Relaxed surfaces of WN (Pm-3m)

Miller indices refer to the conventional cell with roughly a = 4.1 Å. A slab's termination, or an adsorbate's site, needn't be the most stable one. Unless it was free, the lattice is the bulk crystal's, which may come from another functional.

A (311) slab (54 N and 54 W atoms), relaxed in r2SCAN:
108
Lattice="5.7991 0 0 0 19.2336 0 0 0 25.8674" pbc="T T F"
N 2.868 2.488 7.028
N 3.823 8.178 7.47
N 0.981 17.759 7.467
W 3.042 6.61 8.134
W 0.175 16.208 8.116
W 1.435 2.108 8.151
W 4.324 2.197 8.201
N 5.7 0.786 8.332
N 2.757 10.467 8.279
W 4.411 11.677 8.253
W 1.406 11.858 8.277
N 1.409 5.638 8.502
N 1.524 15.061 8.535
N 4.326 15.248 8.486
N 4.427 5.51 8.554
W 4.276 9.098 9.039
W 1.431 18.694 9.042
W 0.099 4.414 9.176
W 3.037 14.041 9.162
W 1.407 9.313 9.361
W 4.31 18.893 9.355
N 0.018 7.905 9.683
N 2.937 17.477 9.697
N 1.473 3.056 9.857
N 4.35 3.077 9.88
N 1.456 12.682 9.928
N 4.389 12.658 9.877
W 2.827 1.697 10.425
W 1.487 6.616 10.419
W 4.411 16.204 10.424
W 4.37 6.556 10.458
W 5.728 11.278 10.517
W 1.477 16.13 10.46
N 1.447 0.422 11.036
N 4.37 0.45 11.078
N 2.923 5.259 11.075
N 4.351 10.034 11.098
N 1.481 10.068 11.119
N 0.033 14.856 11.092
W 0.078 18.32 11.634
W 4.398 3.943 11.681
W 1.463 3.974 11.697
W 2.964 8.711 11.664
W 1.512 13.541 11.717
W 4.364 13.581 11.726
N 0.023 2.625 12.293
N 1.472 7.434 12.294
N 4.393 7.424 12.29
N 2.93 12.235 12.343
N 1.504 17.035 12.264
N 4.385 17.049 12.28
W 1.466 1.315 12.892
W 4.36 1.321 12.902
W 0.04 6.12 12.934
W 2.948 15.737 12.934
W 1.466 10.924 12.975
W 4.36 10.918 12.966
N 2.93 0.004 13.524
N 1.472 4.806 13.573
N 4.393 4.815 13.577
N 0.023 9.615 13.575
N 1.504 14.438 13.603
N 4.385 14.425 13.588
W 4.364 17.892 14.141
W 2.964 3.529 14.204
W 1.463 8.265 14.171
W 4.398 8.297 14.186
W 0.078 13.153 14.234
W 1.512 17.932 14.15
N 1.481 2.171 14.748
N 4.351 2.205 14.769
N 2.923 6.98 14.793
N 1.447 11.817 14.831
N 4.37 11.789 14.79
N 0.033 16.617 14.775
W 5.728 0.961 15.351
W 1.487 5.623 15.448
W 4.37 5.684 15.409
W 2.827 10.543 15.442
W 1.477 15.343 15.408
W 4.411 15.269 15.443
N 1.456 18.791 15.94
N 1.473 9.183 16.011
N 4.35 9.163 15.987
N 4.389 18.815 15.99
N 0.018 4.335 16.184
N 2.937 13.996 16.17
W 1.407 2.926 16.506
W 4.31 12.58 16.513
W 0.099 7.826 16.692
W 3.037 17.432 16.705
W 4.276 3.141 16.828
W 1.431 12.779 16.826
N 4.427 6.729 17.313
N 1.524 16.412 17.332
N 1.409 6.601 17.365
N 4.326 16.225 17.382
N 5.7 11.454 17.535
W 1.406 0.382 17.591
W 4.411 0.563 17.615
N 2.757 1.773 17.588
W 3.042 5.63 17.733
W 4.324 10.043 17.666
W 1.435 10.132 17.716
W 0.175 15.265 17.751
N 3.823 4.062 18.397
N 0.981 13.714 18.4
N 2.868 9.751 18.839

A (221) slab (48 N and 48 W atoms), relaxed in r2SCAN:
96
Lattice="5.7991 0 0 0 17.3974 0 0 0 25.675" pbc="T T F"
N 5.738 0.295 7.468
W 2.839 3.725 7.497
N 2.84 9.19 7.524
N 2.839 14.369 8.148
W 1.383 1.493 8.187
W 4.295 1.493 8.186
N 5.738 5.777 8.187
W 1.32 10.282 8.281
W 4.358 10.282 8.281
N 1.321 3.418 8.568
N 4.358 3.418 8.567
N 1.394 12.069 8.653
N 4.284 12.069 8.653
W 5.738 16.353 8.931
W 2.839 7.797 8.965
N 2.839 0.8 9.275
W 1.403 5.373 9.271
W 4.274 5.372 9.273
W 1.439 13.924 9.323
W 4.237 13.924 9.322
N 5.739 9.627 9.479
W 5.739 2.824 10.056
N 1.365 7.256 10.098
N 4.313 7.256 10.098
N 1.409 15.906 10.083
N 4.269 15.906 10.084
W 2.838 11.574 10.254
N 2.839 4.833 10.738
W 1.335 0.462 10.785
W 4.343 0.463 10.785
W 1.442 9.198 10.848
W 4.236 9.199 10.848
N 5.738 13.494 10.777
N 1.392 2.422 11.397
N 4.286 2.422 11.397
W 2.839 15.416 11.442
W 5.738 6.801 11.517
N 1.384 11.107 11.533
N 4.294 11.107 11.533
W 1.413 4.384 12.081
W 4.266 4.384 12.082
W 1.347 13.088 12.133
W 4.332 13.087 12.133
N 5.738 17.379 12.127
N 2.839 8.692 12.22
W 2.839 1.926 12.747
N 1.389 6.282 12.837
N 4.289 6.282 12.838
N 1.389 14.981 12.838
N 4.289 14.981 12.837
W 5.739 10.639 12.928
N 5.739 3.872 13.455
N 2.839 12.584 13.548
W 1.432 16.875 13.542
W 4.246 16.875 13.542
W 1.366 8.181 13.593
W 4.312 8.181 13.594
N 1.394 1.458 14.142
N 4.283 1.458 14.142
W 2.839 5.764 14.158
W 5.739 14.546 14.233
N 1.386 10.143 14.278
N 4.292 10.143 14.278
W 1.337 3.366 14.827
W 4.342 3.367 14.827
N 5.738 7.731 14.937
W 1.443 12.102 14.89
W 4.235 12.103 14.89
N 2.839 16.468 14.898
W 5.737 0.991 15.421
N 1.413 5.309 15.577
N 4.265 5.309 15.577
W 2.839 9.74 15.619
N 1.37 14.056 15.591
N 4.308 14.056 15.592
N 2.839 2.938 16.195
W 1.374 7.193 16.402
W 4.302 7.191 16.404
N 5.739 11.765 16.4
W 1.338 16.038 16.353
W 4.339 16.038 16.352
W 5.739 4.768 16.71
W 2.839 13.609 16.744
N 1.384 0.496 17.022
N 4.293 0.496 17.022
N 1.459 9.147 17.108
N 4.22 9.147 17.107
W 1.459 2.283 17.394
W 4.22 2.283 17.394
N 2.839 6.788 17.488
W 1.396 11.072 17.489
W 4.282 11.072 17.488
N 5.739 15.593 17.527
N 5.739 3.375 18.151
W 5.739 8.84 18.178
N 2.839 12.27 18.207

A (311) slab (27 N and 27 W atoms), relaxed in r2SCAN with the first 21 atoms held:
54
Lattice="5.7991 0 0 2.8996 9.6168 0 0 0 27.1038" pbc="T T F"
W 1.45 1.311 11.697
W 4.349 1.311 11.697
W 5.799 6.12 11.697
N 2.9 0 12.316
N 1.45 4.808 12.316
N 4.349 4.808 12.316
W 2.9 3.497 12.934
W 4.349 8.305 12.934
W 7.249 8.305 12.934
N 1.45 2.186 13.552
N 4.349 2.186 13.552
N 2.9 6.994 13.552
W 5.799 0.874 14.17
W 4.349 5.683 14.17
W 7.249 5.683 14.17
N 5.799 4.371 14.788
N 4.349 9.18 14.788
N 7.249 9.18 14.788
W 1.45 3.06 15.406
W 4.349 3.06 15.406
W 5.799 7.868 15.406
N 2.897 9.284 6.934
W 4.336 8.989 8.099
W 7.258 8.993 8.101
N 5.798 7.544 8.227
W 2.902 1.559 9.387
W 4.361 6.563 9.357
W 7.23 6.562 9.355
N 2.897 5.186 9.567
N 1.398 0.457 9.746
N 4.406 0.459 9.747
W 2.899 8.729 10.393
W 4.321 3.96 10.55
W 1.466 3.956 10.555
N 5.796 2.649 10.935
N 4.351 7.432 11.062
N 7.246 7.433 11.06
N 7.302 6.53 15.926
N 2.927 1.734 15.98
N 4.399 6.559 16.036
W 1.465 0.471 16.632
W 2.965 5.114 16.642
W 4.373 0.411 16.762
N 1.462 3.97 17.221
N 4.341 3.965 17.278
N 2.967 8.778 17.349
W 5.781 2.724 17.711
W 7.405 7.27 17.664
W 4.522 7.586 18.07
N 4.424 1.387 18.545
N 1.382 1.56 18.495
N 6.03 6.469 18.526
W 2.751 0.51 18.994
N 4.808 8.576 19.624
